Relaxed structures from a DFT study of one impact of a neutral 35 eV Ar atom on bare monoclinic HfO2(-111); incident along the normal, aimed at a point 0.1 Å from the middle of the widest gap between the top atoms, on a line that passes 0.30 Å from O 2.0 Å below the top and 1.78 Å from Hf 1.5 Å below the top

They can include metastable forms, forms that only their symmetry keeps from distorting, and reference structures, such as a clean host or a free molecule. Many lattices were held, and may come from another functional. Learned potentials proposed many of the starting structures, and made any amorphous part.

A slab after an impact (48 Hf and 96 O atoms), relaxed in r2SCAN with the first 27 atoms held:
144
Lattice="11.8704 0 0 -4.9449 11.0328 0 0 0 26" pbc="T T F"
O 7.925 3.174 2
O 2.319 6.852 2
O -3.286 10.529 2
O 10.59 0.416 2.448
O 4.985 4.093 2.448
O -0.62 7.771 2.448
O 4.385 0.5 2.553
O -1.22 4.177 2.553
O 5.045 7.855 2.553
O 8.164 0.628 2.949
Hf 9.442 2.306 2.904
O 2.559 4.306 2.949
Hf 3.837 5.984 2.904
O -3.046 7.983 2.949
Hf -1.768 9.662 2.904
O 1.771 1.988 3.136
O 8.036 5.665 3.136
O 2.431 9.343 3.136
Hf 3.791 2.556 3.16
Hf -1.815 6.234 3.16
Hf 4.451 9.911 3.16
Hf 6.25 0.095 3.445
Hf 0.579 0.316 3.425
Hf 0.645 3.773 3.445
Hf 6.844 3.994 3.425
Hf 6.911 7.45 3.445
Hf 1.239 7.671 3.425
O 5.829 2.098 3.94
O 0.229 5.774 3.943
O 6.49 9.452 3.948
O 5.692 5.884 4.144
O -0.572 2.206 4.169
O 0.086 9.558 4.156
O 8.528 3.042 4.505
O 2.908 6.739 4.495
O -2.692 10.408 4.505
O 3.726 2.909 5.128
O -1.868 6.576 5.127
O 4.398 10.287 5.121
O 6.635 0.165 5.497
O 1.045 3.844 5.511
O 7.307 7.517 5.502
O 0.241 0.272 5.738
O 6.503 3.952 5.71
O 0.898 7.627 5.741
Hf 5.473 2.03 6.053
Hf -0.114 5.702 6.06
Hf 6.159 9.378 6.058
O 4.21 0.416 6.21
O -1.38 4.081 6.223
O 4.869 7.778 6.168
Hf -0.26 2.25 6.306
Hf 5.988 5.925 6.26
Hf 0.372 9.614 6.28
Hf 8.543 3.488 6.488
O 4.052 5.355 6.55
Hf 2.929 7.181 6.487
Hf -2.687 10.846 6.521
O -1.547 9.025 6.598
Hf 8.378 0.108 6.741
O 9.683 1.671 6.667
Hf 2.784 3.778 6.781
Hf -2.819 7.462 6.765
O 1.797 1.829 7.092
O 8.059 5.486 7.051
O 2.423 9.195 7.072
O 7.238 1.929 7.259
O 1.637 5.612 7.308
O -3.984 9.271 7.308
O 4.47 2.854 7.626
O -1.126 6.503 7.631
O 5.081 10.167 7.612
O 6.043 6.41 8.286
O 0.404 10.075 8.337
O -0.167 2.729 8.354
O 8.908 3.564 8.698
O 3.288 7.289 8.68
O -2.326 10.952 8.682
O 8.062 0.047 8.892
O 2.498 3.74 8.93
O -3.136 7.374 8.862
O 0.123 0.175 9.192
Hf 1.47 1.699 9.236
Hf 7.762 5.409 9.157
Hf 2.043 9.129 9.174
O 6.47 3.83 9.253
O 0.834 7.533 9.328
Hf 7.574 2.021 9.475
Hf 1.991 5.742 9.505
Hf -3.672 9.337 9.611
Hf 5.176 10.647 9.582
Hf 4.544 3.311 9.661
Hf -1.105 6.974 9.651
O 6.214 8.834 9.739
O 5.633 1.45 9.758
O 0.081 5.121 9.847
Hf -1.21 3.509 9.901
Hf 5.061 7.173 9.865
Hf -0.634 10.875 9.931
O -1.556 8.959 10.234
O 9.676 1.543 10.295
O 4.012 5.33 10.328
O -2.361 5.386 10.394
O 3.784 9.079 10.423
O 3.251 1.744 10.453
O 6.634 6.086 10.71
O 0.565 2.567 10.889
O 1.148 9.984 10.866
O -3.369 10.619 11.218
O 7.625 2.474 11.443
O 8.115 8.098 11.415
O 2.1 6.415 11.476
O 4.908 3.379 11.768
O -0.781 7.023 11.758
O -1.498 3.49 12.003
O 5.559 10.542 12.013
O -0.935 10.85 12.09
O 5.018 7.433 12.201
Hf 4.018 9.221 12.363
Hf 3.673 1.864 12.498
Hf -1.858 5.477 12.517
Hf -2.1 8.83 12.467
Hf 9.289 1.628 12.557
O 8.034 4.875 12.612
Hf 3.789 5.365 12.574
Hf 7.098 6.648 12.559
O 2.578 3.73 12.748
O 8.019 0.001 12.76
Hf 0.547 3.149 12.805
Hf 1.004 10.404 12.825
Hf -4.387 11.012 12.829
Hf 6.691 3.322 13.006
Hf 1.084 7.001 13.082
O 2.283 8.724 13.201
O 1.83 1.492 13.31
O 5.481 1.448 13.424
O -0.003 5.111 13.423
O -2.83 7.011 13.444
O -0.679 1.609 13.469
O 5.674 5.19 13.451
O -0.168 8.796 13.465
O -3.422 9.651 13.784
O 8.242 2.508 13.96
O 2.664 6.175 13.97
